Relaxed structures from a DFT study of CH3CH2CH3 adsorbed on Al-terminated γ-TiAl(110)

They can include metastable forms and reference structures, such as a clean host or a free molecule. Learned potentials proposed many of the starting structures, and made any amorphous part.

A slab (Al48C3H8Ti36), relaxed in rev-vdW-DF2 with the first 48 atoms held:
95
Lattice="12.1905 0 0 -4.0635 11.2331 0 0 0 27.5" pbc="T T F"
Al 0 1.404 6
Al 4.064 1.404 6
Al 8.127 1.404 6
Al 0 4.212 6
Al 4.064 4.212 6
Al 8.127 4.212 6
Al 0 7.021 6
Al 4.064 7.021 6
Al 8.127 7.021 6
Al 0 9.829 6
Al 4.064 9.829 6
Al 8.127 9.829 6
Ti 2.032 0 7.404
Ti 6.095 0 7.404
Ti 10.159 0 7.404
Ti 2.032 2.808 7.404
Ti 6.095 2.808 7.404
Ti 10.159 2.808 7.404
Ti -2.032 5.617 7.404
Ti 2.032 5.617 7.404
Ti 6.095 5.617 7.404
Ti -2.032 8.425 7.404
Ti 2.032 8.425 7.404
Ti 6.095 8.425 7.404
Al 0 1.404 8.808
Al 4.064 1.404 8.808
Al 8.127 1.404 8.808
Al 0 4.212 8.808
Al 4.064 4.212 8.808
Al 8.127 4.212 8.808
Al 0 7.021 8.808
Al 4.064 7.021 8.808
Al 8.127 7.021 8.808
Al 0 9.829 8.808
Al 4.064 9.829 8.808
Al 8.127 9.829 8.808
Ti 2.032 0 10.212
Ti 6.095 0 10.212
Ti 10.159 0 10.212
Ti 2.032 2.808 10.212
Ti 6.095 2.808 10.212
Ti 10.159 2.808 10.212
Ti -2.032 5.617 10.212
Ti 2.032 5.617 10.212
Ti 6.095 5.617 10.212
Ti -2.032 8.425 10.212
Ti 2.032 8.425 10.212
Ti 6.095 8.425 10.212
Al 0 1.405 11.636
Al 4.063 1.404 11.636
Al 8.127 1.405 11.637
Al 0 4.213 11.637
Al 4.063 4.212 11.637
Al 8.127 4.212 11.637
Al 0 7.021 11.637
Al 4.064 7.02 11.636
Al 8.127 7.02 11.636
Al -0.001 9.829 11.635
Al 4.064 9.83 11.634
Al 8.127 9.829 11.636
Ti 2.031 0 13.05
Ti 6.096 -0.001 13.048
Ti 10.159 0.001 13.048
Ti 2.032 2.808 13.05
Ti 10.159 2.809 13.05
Ti -2.032 5.617 13.05
Ti 2.032 5.617 13.05
Ti 6.095 5.616 13.049
Ti -2.033 8.425 13.05
Ti 2.033 8.426 13.047
Ti 6.095 8.425 13.047
Ti 6.095 2.808 13.05
Al 0 1.404 14.37
Al 4.063 1.403 14.37
Al 8.127 1.403 14.37
Al 0.001 4.213 14.371
Al 4.063 4.213 14.371
Al 8.127 4.212 14.37
Al 0 7.022 14.37
Al 4.065 7.021 14.367
Al 8.126 7.021 14.37
Al 0 9.829 14.366
Al 4.066 9.83 14.364
Al 8.125 9.829 14.371
H 2.061 8.418 16.862
H 1.608 10.872 17.228
H 4.031 9.939 17.345
H 0.254 9.877 17.816
C 2.199 8.873 17.859
H 4.31 8.294 17.96
C 1.317 10.115 17.975
C 3.678 9.187 18.073
H 1.872 8.114 18.59
H 1.41 10.578 18.97
H 3.856 9.604 19.077

A slab (Al48C3H8Ti36), relaxed in rev-vdW-DF2 with the first 48 atoms held:
95
Lattice="12.1905 0 0 -4.0635 11.2331 0 0 0 27.5" pbc="T T F"
Al 0 1.404 6
Al 4.064 1.404 6
Al 8.127 1.404 6
Al 0 4.212 6
Al 4.064 4.212 6
Al 8.127 4.212 6
Al 0 7.021 6
Al 4.064 7.021 6
Al 8.127 7.021 6
Al 0 9.829 6
Al 4.064 9.829 6
Al 8.127 9.829 6
Ti 2.032 0 7.404
Ti 6.095 0 7.404
Ti 10.159 0 7.404
Ti 2.032 2.808 7.404
Ti 6.095 2.808 7.404
Ti 10.159 2.808 7.404
Ti -2.032 5.617 7.404
Ti 2.032 5.617 7.404
Ti 6.095 5.617 7.404
Ti -2.032 8.425 7.404
Ti 2.032 8.425 7.404
Ti 6.095 8.425 7.404
Al 0 1.404 8.808
Al 4.064 1.404 8.808
Al 8.127 1.404 8.808
Al 0 4.212 8.808
Al 4.064 4.212 8.808
Al 8.127 4.212 8.808
Al 0 7.021 8.808
Al 4.064 7.021 8.808
Al 8.127 7.021 8.808
Al 0 9.829 8.808
Al 4.064 9.829 8.808
Al 8.127 9.829 8.808
Ti 2.032 0 10.212
Ti 6.095 0 10.212
Ti 10.159 0 10.212
Ti 2.032 2.808 10.212
Ti 6.095 2.808 10.212
Ti 10.159 2.808 10.212
Ti -2.032 5.617 10.212
Ti 2.032 5.617 10.212
Ti 6.095 5.617 10.212
Ti -2.032 8.425 10.212
Ti 2.032 8.425 10.212
Ti 6.095 8.425 10.212
Al 0 1.405 11.637
Al 4.063 1.404 11.637
Al 8.127 1.404 11.637
Al 0 4.213 11.637
Al 4.063 4.213 11.637
Al 8.126 4.212 11.636
Al 0.001 7.021 11.635
Al 4.063 7.021 11.637
Al 8.126 7.021 11.634
Al 0 9.829 11.637
Al 4.063 9.829 11.636
Al 8.127 9.829 11.636
Ti 6.095 0 13.05
Ti 10.159 0.001 13.049
Ti 2.032 2.809 13.05
Ti 6.095 2.808 13.049
Ti 10.159 2.809 13.049
Ti -2.033 5.618 13.047
Ti 2.032 5.617 13.05
Ti 6.095 5.617 13.049
Ti -2.032 8.424 13.048
Ti 2.032 8.425 13.05
Ti 6.095 8.425 13.048
Ti 2.031 0 13.05
Al -0.001 1.405 14.371
Al 4.063 1.404 14.37
Al 8.128 1.405 14.37
Al 0 4.214 14.369
Al 4.064 4.213 14.37
Al 8.126 4.213 14.367
Al 0 7.021 14.366
Al 4.064 7.021 14.371
Al 8.125 7.021 14.365
Al 0 9.828 14.369
Al 4.064 9.829 14.37
Al 8.127 9.829 14.37
H 10.041 5.531 16.856
H 8.637 7.586 17.314
H -0.969 7.723 17.284
C -2.166 5.997 17.858
H 7.837 6.108 17.904
H -0.003 6.343 17.863
C 8.714 6.759 18.041
C -0.942 6.897 18.015
H 10.077 5.166 18.582
H 8.649 7.206 19.046
H -0.905 7.35 19.019

A slab (Al48C3H8Ti36), relaxed in rev-vdW-DF2 with the first 48 atoms held:
95
Lattice="12.1905 0 0 -4.0635 11.2331 0 0 0 27.5" pbc="T T F"
Al 0 1.404 6
Al 4.064 1.404 6
Al 8.127 1.404 6
Al 0 4.212 6
Al 4.064 4.212 6
Al 8.127 4.212 6
Al 0 7.021 6
Al 4.064 7.021 6
Al 8.127 7.021 6
Al 0 9.829 6
Al 4.064 9.829 6
Al 8.127 9.829 6
Ti 2.032 0 7.404
Ti 6.095 0 7.404
Ti 10.159 0 7.404
Ti 2.032 2.808 7.404
Ti 6.095 2.808 7.404
Ti 10.159 2.808 7.404
Ti -2.032 5.617 7.404
Ti 2.032 5.617 7.404
Ti 6.095 5.617 7.404
Ti -2.032 8.425 7.404
Ti 2.032 8.425 7.404
Ti 6.095 8.425 7.404
Al 0 1.404 8.808
Al 4.064 1.404 8.808
Al 8.127 1.404 8.808
Al 0 4.212 8.808
Al 4.064 4.212 8.808
Al 8.127 4.212 8.808
Al 0 7.021 8.808
Al 4.064 7.021 8.808
Al 8.127 7.021 8.808
Al 0 9.829 8.808
Al 4.064 9.829 8.808
Al 8.127 9.829 8.808
Ti 2.032 0 10.212
Ti 6.095 0 10.212
Ti 10.159 0 10.212
Ti 2.032 2.808 10.212
Ti 6.095 2.808 10.212
Ti 10.159 2.808 10.212
Ti -2.032 5.617 10.212
Ti 2.032 5.617 10.212
Ti 6.095 5.617 10.212
Ti -2.032 8.425 10.212
Ti 2.032 8.425 10.212
Ti 6.095 8.425 10.212
Al 0 1.404 11.637
Al 4.064 1.403 11.637
Al 8.127 1.404 11.637
Al 0 4.212 11.637
Al 4.063 4.211 11.637
Al 8.127 4.212 11.637
Al 0 7.021 11.637
Al 4.063 7.02 11.633
Al 8.127 7.02 11.636
Al 0.001 9.829 11.637
Al 4.063 9.829 11.634
Al 8.127 9.829 11.636
Ti 6.098 -0.001 13.05
Ti 10.157 0 13.048
Ti 6.096 2.807 13.05
Ti 2.034 5.616 13.05
Ti 6.094 5.616 13.046
Ti 2.035 8.424 13.05
Ti 6.093 8.424 13.044
Ti 2.031 -0.001 13.051
Ti 2.032 2.807 13.05
Ti 10.158 2.809 13.05
Ti -2.032 5.617 13.051
Ti -2.032 8.425 13.05
Al -0.002 1.403 14.371
Al 4.064 1.403 14.37
Al 8.128 1.403 14.372
Al 0.001 4.213 14.37
Al 4.065 4.212 14.37
Al 8.125 4.214 14.371
Al 0.002 7.021 14.37
Al 4.065 7.02 14.364
Al 8.123 7.021 14.37
Al 0.002 9.828 14.37
Al 4.065 9.828 14.366
Al 8.123 9.828 14.37
H 5.552 6.893 17.174
H 5.575 9.52 17.193
H 3.834 6.911 17.641
H 3.858 9.528 17.662
C 4.864 6.936 18.035
C 4.888 9.478 18.055
H 5.014 6.021 18.628
H 5.056 10.38 18.661
C 5.101 8.199 18.862
H 6.128 8.186 19.264
H 4.43 8.198 19.736

A slab (Al48C3H8Ti36), relaxed in rev-vdW-DF2 with the first 48 atoms held:
95
Lattice="12.1905 0 0 -4.0635 11.2331 0 0 0 27.5" pbc="T T F"
Al 0 1.404 6
Al 4.064 1.404 6
Al 8.127 1.404 6
Al 0 4.212 6
Al 4.064 4.212 6
Al 8.127 4.212 6
Al 0 7.021 6
Al 4.064 7.021 6
Al 8.127 7.021 6
Al 0 9.829 6
Al 4.064 9.829 6
Al 8.127 9.829 6
Ti 2.032 0 7.404
Ti 6.095 0 7.404
Ti 10.159 0 7.404
Ti 2.032 2.808 7.404
Ti 6.095 2.808 7.404
Ti 10.159 2.808 7.404
Ti -2.032 5.617 7.404
Ti 2.032 5.617 7.404
Ti 6.095 5.617 7.404
Ti -2.032 8.425 7.404
Ti 2.032 8.425 7.404
Ti 6.095 8.425 7.404
Al 0 1.404 8.808
Al 4.064 1.404 8.808
Al 8.127 1.404 8.808
Al 0 4.212 8.808
Al 4.064 4.212 8.808
Al 8.127 4.212 8.808
Al 0 7.021 8.808
Al 4.064 7.021 8.808
Al 8.127 7.021 8.808
Al 0 9.829 8.808
Al 4.064 9.829 8.808
Al 8.127 9.829 8.808
Ti 2.032 0 10.212
Ti 6.095 0 10.212
Ti 10.159 0 10.212
Ti 2.032 2.808 10.212
Ti 6.095 2.808 10.212
Ti 10.159 2.808 10.212
Ti -2.032 5.617 10.212
Ti 2.032 5.617 10.212
Ti 6.095 5.617 10.212
Ti -2.032 8.425 10.212
Ti 2.032 8.425 10.212
Ti 6.095 8.425 10.212
Al 0 1.404 11.637
Al 4.064 1.404 11.637
Al 8.127 1.404 11.637
Al 0 4.212 11.637
Al 4.064 4.212 11.637
Al 8.127 4.212 11.637
Al 0 7.02 11.636
Al 4.064 7.02 11.635
Al 8.127 7.02 11.636
Al 0 9.829 11.636
Al 4.064 9.829 11.634
Al 8.127 9.829 11.637
Ti 10.159 0 13.049
Ti 2.032 2.808 13.05
Ti 10.159 2.808 13.05
Ti -2.032 5.617 13.05
Ti 2.032 5.617 13.048
Ti 6.096 5.616 13.049
Ti -2.032 8.425 13.05
Ti 2.033 8.425 13.046
Ti 6.095 8.425 13.048
Ti 2.033 11.232 13.05
Ti 2.032 -0.001 13.05
Ti 6.095 2.807 13.05
Al 0 1.404 14.37
Al 4.064 1.403 14.371
Al 8.127 1.403 14.37
Al 0.001 4.213 14.37
Al 4.063 4.213 14.371
Al 8.127 4.212 14.37
Al 0.001 7.021 14.368
Al 4.066 7.02 14.365
Al 8.126 7.021 14.37
Al 0.001 9.828 14.369
Al 4.066 9.829 14.365
Al 8.126 9.829 14.371
H 2.258 8.054 16.854
H 3.68 10.1 17.318
H 1.1 10.242 17.344
H 4.492 8.606 17.847
C 2.302 8.503 17.863
H 0.142 8.858 17.931
C 3.622 9.254 18.026
C 1.088 9.406 18.065
H 2.265 7.66 18.574
H 3.717 9.678 19.039
H 1.08 9.846 19.075

A slab (Al48C3H8Ti36), relaxed in rev-vdW-DF2 with the first 48 atoms held:
95
Lattice="12.1905 0 0 -4.0635 11.2331 0 0 0 27.5" pbc="T T F"
Al 0 1.404 6
Al 4.064 1.404 6
Al 8.127 1.404 6
Al 0 4.212 6
Al 4.064 4.212 6
Al 8.127 4.212 6
Al 0 7.021 6
Al 4.064 7.021 6
Al 8.127 7.021 6
Al 0 9.829 6
Al 4.064 9.829 6
Al 8.127 9.829 6
Ti 2.032 0 7.404
Ti 6.095 0 7.404
Ti 10.159 0 7.404
Ti 2.032 2.808 7.404
Ti 6.095 2.808 7.404
Ti 10.159 2.808 7.404
Ti -2.032 5.617 7.404
Ti 2.032 5.617 7.404
Ti 6.095 5.617 7.404
Ti -2.032 8.425 7.404
Ti 2.032 8.425 7.404
Ti 6.095 8.425 7.404
Al 0 1.404 8.808
Al 4.064 1.404 8.808
Al 8.127 1.404 8.808
Al 0 4.212 8.808
Al 4.064 4.212 8.808
Al 8.127 4.212 8.808
Al 0 7.021 8.808
Al 4.064 7.021 8.808
Al 8.127 7.021 8.808
Al 0 9.829 8.808
Al 4.064 9.829 8.808
Al 8.127 9.829 8.808
Ti 2.032 0 10.212
Ti 6.095 0 10.212
Ti 10.159 0 10.212
Ti 2.032 2.808 10.212
Ti 6.095 2.808 10.212
Ti 10.159 2.808 10.212
Ti -2.032 5.617 10.212
Ti 2.032 5.617 10.212
Ti 6.095 5.617 10.212
Ti -2.032 8.425 10.212
Ti 2.032 8.425 10.212
Ti 6.095 8.425 10.212
Al 0 1.404 11.637
Al 4.064 1.404 11.637
Al 8.127 1.404 11.637
Al 0 4.212 11.637
Al 4.064 4.212 11.637
Al 8.127 4.212 11.637
Al 0 7.02 11.636
Al 4.064 7.02 11.635
Al 8.127 7.02 11.636
Al -0.001 9.829 11.635
Al 4.064 9.829 11.634
Al 8.127 9.829 11.636
Ti 2.032 -0.001 13.05
Ti 10.159 0 13.048
Ti 2.032 2.808 13.05
Ti -2.032 5.616 13.05
Ti 2.032 5.617 13.049
Ti 6.096 5.615 13.049
Ti -2.032 8.425 13.05
Ti 2.033 8.425 13.046
Ti 6.095 8.425 13.047
Ti 2.032 11.231 13.049
Ti 6.095 2.807 13.05
Ti 10.159 2.808 13.05
Al 0 1.404 14.37
Al 4.064 1.402 14.37
Al 8.127 1.402 14.371
Al 0.001 4.213 14.37
Al 4.063 4.212 14.371
Al 8.127 4.212 14.37
Al 0 7.021 14.368
Al 4.066 7.02 14.365
Al 8.126 7.02 14.37
Al 0 9.828 14.366
Al 4.065 9.828 14.365
Al 8.126 9.828 14.371
H 2.088 8.167 16.817
H 1.411 10.557 17.258
H 3.907 9.85 17.351
C 2.183 8.602 17.828
H 0.153 9.42 17.803
H 4.339 8.219 17.917
C 1.188 9.751 17.978
C 3.626 9.046 18.055
H 1.929 7.794 18.534
H 1.233 10.19 18.987
H 3.766 9.447 19.072
